Relaxed point defects in AgNa3Y4S4Se4 (Cm)

Each is one defect in a periodic cell, named by the atoms that it adds and removes. Nearby atoms may have rearranged, and its site needn't be the most stable one. Unless it was free, the lattice is the bulk crystal's, which may come from another functional.

Y in place of one Se atom (Ag4Na12S16Se15Y17, charge +4, atomic moments summing to 0.4 μB), loosely relaxed in r2SCAN:
64
Lattice="-4.7317 -8.0865 6.5914 -4.7317 8.0865 6.5914 -9.6103 0 -6.6238" pbc="T T T"
S -9.801 -3.978 -1.704
Se -13.063 -1.951 -1.735
S -2.55 0.001 -1.706
S -12.996 1.918 -1.747
S -9.815 3.967 -1.708
Y -10.71 -2.157 -0.016
Na -6.912 0.005 0.001
Y -10.752 2.148 -0.038
S -11.702 -0.002 1.384
S -11.674 -4.063 1.545
Se -8.345 -2.014 1.488
S -4.498 0.003 1.524
Se -8.363 2.018 1.473
S -11.678 4.061 1.538
Se -15.482 -6.087 1.569
Se -15.467 -1.952 1.554
Se -15.468 1.966 1.554
Se -15.477 6.1 1.563
Ag -13.762 -0.001 2.645
Na -5.909 -2.101 3.125
Y -2.378 0.019 3.089
Na -5.9 2.104 3.13
Na -13.002 -6.057 3.168
Y -16.664 -4.09 3.217
Y -9.402 -4.052 3.223
Y -9.422 0.009 3.163
Y -16.631 4.075 3.189
Y -9.407 4.053 3.215
Na -13.006 6.058 3.166
Na -12.926 -2.562 3.467
Na -12.921 2.56 3.454
Se -10.552 -1.98 4.842
Se -10.561 1.99 4.838
Se -10.612 -6.031 4.86
S -7.255 -4.01 4.922
Se -17.823 -2.079 4.863
S -14.513 -0.006 4.947
S -7.133 0.01 4.937
Se -17.814 2.073 4.854
S -7.252 4.01 4.916
Se -10.604 6.035 4.858
Y -4.805 0.066 6.289
Y -8.23 -6.068 6.457
Na -4.734 -4.068 6.522
Y -8.305 -2.053 6.533
Y -15.446 -2.032 6.527
Na -11.841 0.001 6.518
Y -15.444 2.029 6.525
Y -8.321 2.06 6.522
Na -4.719 4.037 6.489
Y -8.226 6.072 6.46
Ag -18.522 0.003 6.586
Ag -11.374 -3.979 6.691
Ag -11.38 4 6.7
Se -13.054 -2.07 8.095
S -9.263 0.004 8.113
Se -13.054 2.072 8.097
S -9.183 -4.05 8.168
S -16.387 -0.002 8.156
S -9.18 4.046 8.164
Na -10.666 -2.001 9.834
Y -14.151 0.004 9.801
Na -10.661 2.006 9.833
Y -7.251 -0.011 9.91

Y in place of one Na atom (Ag4Na11S16Se16Y17, charge +2), loosely relaxed in r2SCAN:
64
Lattice="-4.7317 -8.0865 6.5914 -4.7317 8.0865 6.5914 -9.6103 0 -6.6238" pbc="T T T"
Se -13.087 -1.986 -1.663
S -9.705 0.078 -1.731
Se -13.093 2.009 -1.677
S -9.726 3.96 -1.747
S -9.821 -4.03 -1.631
S -2.641 0.029 -1.624
Y -10.757 -2.038 -0.046
Y -10.773 2.03 -0.01
Y -3.595 2.011 -0.023
Na -7.12 -0.036 0.05
Ag -13.981 8.031 0.154
Ag -14.022 0.033 0.279
Ag -6.816 4.108 0.318
S -11.708 4.058 1.547
Se -15.503 -6.082 1.595
Se -8.411 -6.046 1.607
Se -8.426 -2.068 1.579
Se -1.219 -1.986 1.629
S -11.684 -0.022 1.569
S -4.556 0.016 1.586
Se -8.391 2.04 1.592
Se -8.41 6.058 1.591
S -11.781 -8.01 1.688
S -11.821 -4.135 1.653
Y -13.135 -6.054 3.27
Y -9.498 -4.031 3.273
Na -13.124 -1.96 3.281
Na -5.961 -2.001 3.308
Y -9.502 -0.001 3.292
Y -2.418 -0.011 3.275
Na -13.122 2.043 3.293
Na -5.961 1.993 3.332
Y -16.693 4.04 3.257
Y -9.52 4.038 3.28
Na -13.117 5.952 3.298
Se -10.746 -6.056 4.911
Se -10.681 -2.054 4.924
Se -17.808 -2.024 4.928
S -7.367 -0.01 4.947
Se -17.843 2.003 4.928
Se -10.678 2.034 4.921
Se -10.669 6.061 4.922
S -7.373 -4.067 4.976
S -14.535 -0.023 4.973
S -7.344 4.042 4.962
Na -4.802 -4.009 6.492
Y -15.455 2.029 6.511
Y -15.472 -2.038 6.552
Y -8.323 -1.993 6.571
Na -11.88 0.005 6.575
Y -8.314 2.007 6.57
Na -4.763 4.041 6.566
Y -8.31 6.057 6.562
Ag -11.487 4.047 6.805
S -9.258 -4.068 8.211
Se -5.959 -2.014 8.219
S -9.302 -0.003 8.195
Se -5.946 2.007 8.22
S -9.263 4.048 8.224
Y -7.12 -4.03 9.878
Na -10.683 -1.988 9.915
Y -14.196 -0.02 9.879
Y -7.109 0.008 9.857
Na -10.678 2.005 9.881

Y in place of one Na atom (Ag4Na11S16Se16Y17, charge +1, atomic moments summing to 0.6 μB), loosely relaxed in r2SCAN:
64
Lattice="-4.7317 -8.0865 6.5914 -4.7317 8.0865 6.5914 -9.6103 0 -6.6238" pbc="T T T"
Y -8.403 2.032 -3.317
Se -13.099 -1.983 -1.666
S -9.717 0.052 -1.737
Se -13.078 2.011 -1.67
Se -6.022 2.037 -1.664
S -9.731 3.981 -1.74
S -9.823 -4.041 -1.627
S -2.643 0.015 -1.621
Y -10.755 -2.037 -0.042
Na -7.126 -0.034 0.044
Y -10.725 2.032 -0.027
Y -3.595 2.012 -0.021
Ag -14.01 0.046 0.286
S -11.716 4.045 1.549
Se -15.495 -6.089 1.579
Se -8.427 -6.046 1.6
Se -8.41 -2.074 1.58
Se -1.223 -1.997 1.623
S -11.68 -0.008 1.571
S -4.563 0.008 1.587
Se -8.377 2.038 1.608
S -11.778 -8.024 1.688
S -11.81 -4.115 1.656
Y -9.514 -4.034 3.282
Na -13.122 -1.959 3.277
Na -5.962 -2 3.31
Y -9.507 -0.012 3.283
Y -2.402 0 3.269
Na -13.126 2.046 3.296
Na -5.945 1.995 3.334
Y -16.687 4.042 3.268
Y -9.525 4.05 3.265
Na -13.122 5.95 3.291
Se -17.829 -2.034 4.921
Se -10.684 -2.042 4.928
S -7.371 -0.006 4.948
Se -17.862 2.005 4.916
Se -10.677 2.036 4.918
Se -10.679 6.053 4.921
S -7.365 -4.064 4.974
S -14.528 -0.015 4.967
S -7.349 4.038 4.962
Na -4.798 -4.008 6.497
Y -15.473 -2.039 6.548
Y -15.503 2.019 6.524
Y -8.322 -2.007 6.565
Na -11.889 0.011 6.573
Y -8.317 2.01 6.57
Na -4.756 4.034 6.568
Y -8.318 6.065 6.561
Ag -18.69 -0.071 6.735
Ag -11.483 4.048 6.801
Ag -11.541 -3.954 6.924
S -9.255 -4.053 8.214
Se -13.128 -2.024 8.182
Se -5.957 -2.004 8.215
S -9.297 -0.003 8.193
Se -5.951 2.002 8.217
S -9.262 4.046 8.228
Y -7.093 -4.044 9.871
Na -10.687 -1.987 9.916
Y -14.219 -0.01 9.885
Y -7.106 0.003 9.877
Na -10.693 1.996 9.881

Y in place of one Ag atom (Ag3Na12S16Se16Y17, charge +2), relaxed in r2SCAN:
64
Lattice="-4.7317 -8.0865 6.5914 -4.7317 8.0865 6.5914 -9.6103 0 -6.6238" pbc="T T T"
Y -9.608 0.002 -6.616
Y -11.957 -4.043 -3.313
Na -8.376 2.069 -3.251
Na -8.38 -2.075 -3.244
S -9.829 -4.05 -1.672
Se -13.13 -2.037 -1.666
Se -13.126 2.038 -1.67
S -9.829 4.042 -1.673
S -9.82 0.001 -1.644
S -2.438 -0.003 -1.533
Y -10.754 -2.032 -0.02
Y -3.644 -2.047 0.012
Na -7.189 0 -0.019
Y -10.752 2.031 -0.016
Y -3.647 2.046 0.006
Ag -6.778 -4 0.23
Ag -13.963 0.018 0.244
Se -8.396 -6.075 1.62
S -11.728 -4.063 1.58
Se -8.384 -2.059 1.598
Se -1.208 -1.977 1.636
S -11.705 -0.004 1.62
S -4.564 0.001 1.609
Se -1.212 1.975 1.637
Se -8.382 2.059 1.597
S -11.726 4.065 1.582
Se -8.398 6.075 1.621
Na -5.957 -6.024 3.233
Y -16.631 -0.005 3.173
Y -16.687 -4.032 3.275
Y -9.534 -4.041 3.27
Na -13.106 -2.042 3.293
Na -5.976 -1.99 3.324
Y -9.51 0.005 3.282
Na -13.104 2.037 3.294
Na -5.978 1.99 3.324
Y -9.532 4.034 3.271
Y -2.439 -0.005 3.372
Se -10.653 -6.09 4.918
Se -17.866 -1.965 4.924
Se -10.672 -2.05 4.94
S -14.523 0 4.948
S -7.364 -0.003 4.95
Se -17.863 1.967 4.922
Se -10.676 2.054 4.943
Se -10.65 6.092 4.916
S -7.355 -4.067 4.986
S -7.353 4.068 4.987
Y -15.428 -2.054 6.549
Na -11.892 0.002 6.548
Na -4.73 -4.029 6.591
Y -8.309 -2.001 6.556
Y -8.312 2 6.552
Y -15.426 2.052 6.554
Na -4.733 4.027 6.587
Ag -11.517 -4.056 6.821
S -16.604 -0.002 8.085
S -9.261 -4.047 8.238
Se -5.941 -2.033 8.214
S -9.266 0.001 8.201
Se -5.944 2.032 8.217
S -9.26 4.039 8.239
Na -10.688 -2.063 9.822
Y -14.249 0.005 9.853

Y in place of one Ag atom (Ag3Na12S16Se16Y17, charge +1, atomic moments summing to 0.6 μB), relaxed in r2SCAN:
64
Lattice="-4.7317 -8.0865 6.5914 -4.7317 8.0865 6.5914 -9.6103 0 -6.6238" pbc="T T T"
Na -8.379 2.074 -3.248
S -9.818 -4.043 -1.665
Se -13.12 -2.013 -1.669
Se -13.132 2.008 -1.67
S -9.814 4.049 -1.663
S -9.798 -0.004 -1.639
S -2.45 -0.015 -1.553
Y -10.764 -2.03 -0.026
Y -3.629 -2.042 0.013
Na -7.177 0.002 -0.019
Y -0.002 0.002 -0.001
Y -10.758 2.032 -0.037
Y -10.738 6.034 -0.034
Ag -6.773 -4.001 0.227
Ag -13.955 0.016 0.246
Se -8.395 -6.07 1.615
S -11.73 -4.054 1.586
Se -8.385 -2.057 1.599
Se -1.197 -2.007 1.62
S -11.695 0.002 1.624
S -4.554 0.008 1.598
Se -1.206 2 1.637
Se -8.383 2.055 1.595
S -11.731 4.05 1.588
Se -8.406 6.068 1.617
Na -5.957 -6.024 3.237
Na -5.957 6.02 3.232
Y -16.687 -4.035 3.277
Y -9.537 -4.041 3.269
Na -13.116 -2.037 3.296
Na -5.969 -1.986 3.326
Y -9.508 0.003 3.284
Y -2.394 -0.004 3.331
Na -13.117 2.034 3.292
Na -5.971 1.989 3.322
Y -16.688 4.039 3.28
Y -9.531 4.035 3.27
Na -13.111 6.014 3.338
Se -10.646 -6.083 4.921
Se -17.87 -1.992 4.924
Se -10.673 -2.049 4.941
S -7.367 -0.007 4.946
Se -17.879 1.998 4.939
Se -10.675 2.051 4.94
Se -10.654 6.086 4.92
S -7.352 -4.053 4.978
S -14.532 -0.007 4.957
S -7.356 4.057 4.982
Y -15.444 2.051 6.546
Y -8.336 -6.043 6.588
Na -4.735 -4.001 6.596
Y -8.306 -1.999 6.576
Na -11.903 -0.002 6.551
Y -8.303 1.994 6.561
Na -4.73 3.999 6.585
Ag -11.512 -4.063 6.818
S -16.586 0.013 8.109
S -9.264 -4.049 8.232
Se -5.938 -2.002 8.215
S -9.291 0.003 8.201
Se -5.954 2.009 8.217
S -9.262 4.037 8.232
Y -14.255 0.004 9.85
Y -7.07 -0.002 9.841
